Relaxed structures from a DFT study of interstitial H in AlAs (F-43m)

They can include metastable forms, forms that only their symmetry keeps from distorting, and reference structures, such as a clean host or a free molecule. Many lattices were held, and may come from another functional. Learned potentials proposed many of the starting structures, and made any amorphous part.

A supercell with the defect (108 Al, 108 As and 1 H atoms, charge -1), relaxed in r2SCAN:
217
Lattice="0 0 17.0359 0 17.0361 0 -17.0361 0 0" pbc="T T T"
Al -11.362 0 0.004
Al -5.688 0.009 0.018
Al -14.206 2.837 -0.001
Al -8.517 2.841 -0.001
Al -11.362 5.675 0.002
Al -5.675 5.69 0.013
Al -14.201 8.515 0
Al -8.52 8.516 0.002
Al -2.838 8.52 -0.001
Al -11.36 11.357 0
Al -5.685 11.355 0.003
Al -2.84 14.199 0.013
As -15.632 1.412 1.404
As -9.937 1.421 1.419
As -4.256 1.429 1.419
As -1.427 4.236 1.4
As -12.781 4.255 1.42
As -7.099 4.262 1.423
As -15.621 7.093 1.415
As -9.938 7.095 1.42
As -4.256 7.106 1.429
As -12.779 9.935 1.42
As -7.101 9.931 1.426
As -1.417 9.94 1.418
As -15.617 12.778 1.419
As -9.94 12.774 1.422
As -4.261 12.772 1.427
As -12.78 15.616 1.423
As -7.11 15.616 1.425
As -1.413 15.623 1.417
Al -14.204 0.004 2.832
Al -8.521 0 2.844
Al -2.842 -0.002 2.834
Al -11.358 2.837 2.841
Al -5.676 2.838 2.839
Al -0.001 2.837 2.83
Al -14.199 5.676 2.837
Al -8.52 5.675 2.845
Al -2.838 5.663 2.825
Al -11.358 8.515 2.841
Al -5.68 8.514 2.85
Al 0 8.515 2.835
Al -14.198 11.357 2.838
Al -8.518 11.357 2.842
Al -2.84 11.356 2.84
Al -11.358 14.197 2.84
Al -5.681 14.198 2.839
Al -0.002 14.202 2.836
As -1.42 7.089 4.248
As -12.776 1.417 4.26
As -7.097 1.42 4.261
As -1.421 1.42 4.256
As -15.616 4.255 4.255
As -9.938 4.254 4.263
As -4.259 4.26 4.259
As -12.777 7.092 4.259
As -7.097 7.089 4.27
As -15.616 9.935 4.256
As -9.938 9.935 4.261
As -4.259 9.939 4.259
As -12.777 12.775 4.259
As -7.098 12.777 4.26
As -1.42 12.778 4.257
As -15.613 15.616 4.256
As -9.941 15.616 4.261
As -4.259 15.615 4.259
Al -17.032 0.001 5.674
Al -11.348 0.003 5.688
Al -14.195 2.837 5.678
Al -8.516 2.836 5.689
Al -2.842 2.838 5.679
Al -17.034 5.675 5.674
Al -11.354 5.675 5.682
Al -5.68 5.662 5.694
Al -14.195 8.515 5.678
Al -8.517 8.514 5.683
Al -2.837 8.515 5.669
Al -11.356 11.356 5.68
Al -5.678 11.356 5.678
Al 0 11.357 5.676
Al -14.196 14.197 5.678
Al -8.517 14.201 5.681
Al -2.837 14.199 5.679
Al -5.676 17.034 5.684
As -15.617 1.421 7.099
As -9.921 1.411 7.115
As -4.263 1.428 7.098
As -7.09 4.235 7.12
As -12.773 4.254 7.098
As -1.42 4.262 7.095
As -15.616 7.095 7.098
As -9.933 7.092 7.103
As -4.262 7.106 7.09
As -12.775 9.935 7.098
As -7.101 9.939 7.1
As -1.417 9.931 7.091
As -15.614 12.774 7.096
As -9.938 12.778 7.098
As -4.257 12.771 7.089
As -12.775 15.616 7.095
As -7.106 15.622 7.1
As -1.408 15.616 7.092
Al -14.192 0 8.515
Al -2.83 0.008 8.5
Al -11.347 2.836 8.52
Al -0.001 2.841 8.519
Al -14.191 5.675 8.517
Al -8.515 5.664 8.521
Al -2.843 5.69 8.506
Al -17.034 8.516 8.516
Al -11.353 8.514 8.519
Al -5.68 8.519 8.519
Al -14.194 11.357 8.518
Al -8.514 11.364 8.522
Al -2.833 11.355 8.514
Al -11.355 14.201 8.519
Al -5.677 14.198 8.504
Al -0.004 14.187 8.522
Al -8.466 0.031 8.57
Al -5.705 2.785 8.574
As -12.775 1.42 9.939
As -1.42 1.429 9.938
As -9.916 4.235 9.946
As -15.613 4.262 9.937
As -4.266 4.282 9.911
As -12.766 7.089 9.939
As -7.102 7.099 9.934
As -1.417 7.1 9.935
As -15.61 9.931 9.935
As -9.936 9.939 9.935
As -4.259 9.939 9.936
As -12.776 12.777 9.938
As -7.097 12.784 9.939
As -1.42 12.764 9.937
As -15.611 15.616 9.926
As -9.936 15.622 9.93
As -4.22 15.594 9.878
As -6.984 1.301 10.052
Al -17.019 0.009 11.348
Al -8.462 2.785 11.331
Al -2.813 2.914 11.332
Al -14.197 2.838 11.36
Al -17.023 5.69 11.361
Al -11.342 5.662 11.356
Al -5.679 5.68 11.357
Al -14.186 8.515 11.356
Al -8.517 8.52 11.356
Al -2.839 8.518 11.357
Al -17.033 11.355 11.351
Al -11.358 11.356 11.358
Al -5.674 11.363 11.362
Al -14.197 14.198 11.355
Al -8.532 14.198 11.358
Al -2.839 14.215 11.357
Al -11.352 17.034 11.36
Al -5.399 16.837 11.636
As -1.362 15.595 12.738
As -15.617 1.429 12.78
As -9.938 1.428 12.773
As -4.257 1.63 12.779
As -12.777 4.26 12.777
As -7.125 4.282 12.77
As -1.392 4.283 12.784
As -15.607 7.106 12.78
As -9.946 7.106 12.774
As -4.259 7.099 12.777
As -12.777 9.939 12.777
As -7.1 9.939 12.777
As -1.419 9.939 12.777
As -15.609 12.772 12.775
As -9.947 12.771 12.779
As -4.26 12.78 12.776
As -12.777 15.615 12.777
As -7.157 15.594 12.816
H -4.26 15.898 12.776
Al -3.111 16.843 13.924
Al -14.202 -0.001 14.193
Al -8.535 0.008 14.206
Al -11.357 2.838 14.194
Al -0.053 2.787 14.224
Al -5.703 2.914 14.223
Al -14.21 5.663 14.198
Al -8.53 5.69 14.193
Al -2.838 5.68 14.198
Al -11.367 8.515 14.199
Al -5.679 8.518 14.197
Al -0.001 8.52 14.197
Al -14.196 11.356 14.196
Al -8.522 11.355 14.203
Al -2.844 11.363 14.191
Al -17.023 14.199 14.195
Al -11.357 14.199 14.199
Al -5.679 14.215 14.197
As -1.531 1.305 15.505
As -12.78 1.42 15.615
As -7.098 1.429 15.615
As -15.636 4.236 15.609
As -9.941 4.262 15.616
As -4.252 4.283 15.644
As -12.788 7.089 15.615
As -7.101 7.1 15.619
As -1.416 7.1 15.619
As -15.618 9.94 15.619
As -9.945 9.931 15.619
As -4.259 9.939 15.617
As -12.779 12.778 15.616
As -7.099 12.764 15.616
As -1.423 12.784 15.613
As -15.619 15.624 15.623
As -9.944 15.616 15.628
As -4.298 15.595 15.673
Al -0.05 0.032 16.986
Al -2.812 2.787 16.983
Al -0.003 5.665 17.033
Al -0.004 11.364 17.032
Al -14.2 14.202 17.034
Al -8.514 14.187 17.032
